Relaxed point defects in Ti2FeAl3 (P63/mmc)

Each is one defect in a periodic cell, named by the atoms that it adds and removes. Nearby atoms may have rearranged, and its site needn't be the most stable one. Unless it was free, the lattice is the bulk crystal's, which may come from another functional.

One Ti vacancy (Al24Fe8Ti15, net moment 0.3 μB), relaxed in r2SCAN:
47
Lattice="5.0584 0 8.0971 5.0584 0 -8.0971 -5.0584 8.811 0" pbc="T T T"
Al -0.016 7.359 -6.158
Al 1.261 5.181 -6.143
Al 3.738 0.723 -6.039
Al 2.479 2.943 -6.047
Ti 5.034 2.964 -4.511
Ti 2.513 7.366 -4.534
Fe 2.51 4.456 -4.078
Fe 0.001 8.787 -4.07
Ti 2.461 1.496 -3.562
Ti 0.019 5.933 -3.612
Al 6.424 3.598 -2.053
Al 1.094 3.747 -2.086
Al 5.027 1.482 -2.049
Al 3.764 3.664 -2.035
Al 2.503 5.884 -2.019
Al -1.295 8.081 -2.035
Al 1.242 8.075 -2.006
Al 3.767 8.077 -1.996
Ti 2.455 1.509 -0.499
Ti 7.561 1.453 -0.456
Ti 5.051 5.849 -0.513
Ti 0.017 5.869 -0.443
Fe -2.395 4.299 -0.055
Fe 5.018 0.036 -0.002
Fe -0.021 0.133 -0.027
Fe 2.429 4.367 -0.01
Al -0.037 2.937 0.439
Ti -2.523 7.382 0.445
Ti 5.048 2.941 0.454
Ti 2.502 7.368 0.472
Al 1.249 0.747 2.016
Al 3.76 0.762 2.002
Al 6.29 0.769 2.021
Al 2.535 2.947 2.045
Al -1.274 5.189 2.027
Al 3.793 5.169 1.978
Al -0.013 7.356 1.997
Al 1.276 5.208 2.082
Ti 5.019 2.996 3.549
Ti 2.522 7.371 3.587
Fe -0.048 8.781 4.038
Fe 2.635 4.389 4.064
Ti 2.444 1.39 4.465
Ti -0.029 5.864 4.528
Al 4.884 1.57 5.987
Al 2.621 5.819 6.074
Al 1.242 8.075 6.08

One Fe vacancy (Al24Fe7Ti16, net moment 4.5 μB), relaxed in r2SCAN:
47
Lattice="5.0584 0 8.0971 5.0584 0 -8.0971 -5.0584 8.811 0" pbc="T T T"
Al 0 7.356 -6.21
Al 3.786 0.761 -6.147
Al 2.525 2.941 -6.078
Al 1.26 5.176 -6.099
Ti 5.058 2.944 -4.566
Ti 2.501 7.363 -4.539
Fe 0 8.772 -4.114
Fe 2.469 4.405 -4.049
Ti 2.501 1.448 -3.558
Ti 0 5.84 -3.59
Al 5.058 1.459 -2.087
Al 3.794 3.644 -2.052
Al 6.323 3.644 -2.052
Al -1.267 8.054 -2.057
Al 1.267 8.054 -2.057
Al 1.26 3.635 -1.998
Al 2.525 5.87 -2.019
Al 3.786 8.05 -1.95
Ti 2.635 1.471 -0.49
Ti 7.481 1.471 -0.49
Ti 5.058 5.761 -0.496
Ti 0 5.871 -0.476
Fe 5.058 0 0
Fe -2.529 4.405 0
Fe 2.529 4.405 0
Ti 5.058 2.94 0.476
Ti 0 3.05 0.496
Ti -2.423 7.34 0.49
Ti 2.423 7.34 0.49
Al 1.272 0.761 1.95
Al 2.533 2.941 2.019
Al 3.798 5.176 1.998
Al 3.792 0.757 2.057
Al 6.325 0.757 2.057
Al -1.264 5.167 2.052
Al 1.264 5.167 2.052
Al 0 7.352 2.087
Ti 5.058 2.971 3.59
Ti 2.557 7.363 3.558
Fe 2.589 4.405 4.049
Fe 5.058 0.039 4.114
Ti 2.557 1.448 4.539
Ti 0 5.867 4.566
Al 3.798 3.635 6.099
Al 2.533 5.87 6.078
Al 1.272 8.05 6.147
Al 5.058 1.455 6.21

One Al vacancy (Al23Fe8Ti16), relaxed in r2SCAN:
47
Lattice="5.0584 0 8.0971 5.0584 0 -8.0971 -5.0584 8.811 0" pbc="T T T"
Al 3.764 0.757 -6.093
Al 2.517 2.944 -6.07
Al 1.26 5.177 -6.028
Al -0.013 7.356 -6.035
Ti 5.04 2.979 -4.556
Ti 2.535 7.364 -4.506
Fe 5.024 0.057 -4.033
Fe 2.631 4.362 -4.016
Ti 2.461 1.387 -3.609
Ti -0.021 5.858 -3.55
Al 4.879 1.587 -2.024
Al 1.38 3.586 -2.024
Al 6.153 3.738 -2.024
Al 2.62 5.818 -2.025
Al -1.288 8.068 -2.024
Al 1.243 8.072 -2.025
Al 3.765 8.074 -2.024
Ti 7.53 1.484 -0.492
Ti -0.021 5.859 -0.498
Ti 2.461 1.387 -0.44
Ti 5.077 5.916 -0.443
Fe 5.025 0.056 -0.015
Fe 2.63 4.364 -0.032
Fe 7.533 4.413 0.001
Fe 5.055 8.805 0.008
Ti -0.01 2.953 0.466
Ti 5.04 2.979 0.509
Ti -2.557 7.363 0.484
Ti 2.535 7.364 0.457
Al 1.241 0.768 2.041
Al 3.764 0.757 2.044
Al 6.3 0.768 2.007
Al 2.517 2.944 2.022
Al -1.266 5.167 2.006
Al 1.26 5.177 1.981
Al 3.793 5.167 2.044
Al -0.013 7.357 1.988
Ti 5.048 2.952 3.584
Ti 2.502 7.364 3.564
Fe 2.475 4.412 4.048
Fe -0.004 8.807 4.041
Ti 2.472 1.484 4.541
Ti 0.018 5.916 4.492
Al 5.031 1.476 6.074
Al 3.771 3.658 6.073
Al 2.508 5.879 6.072
Al 1.244 8.061 6.073
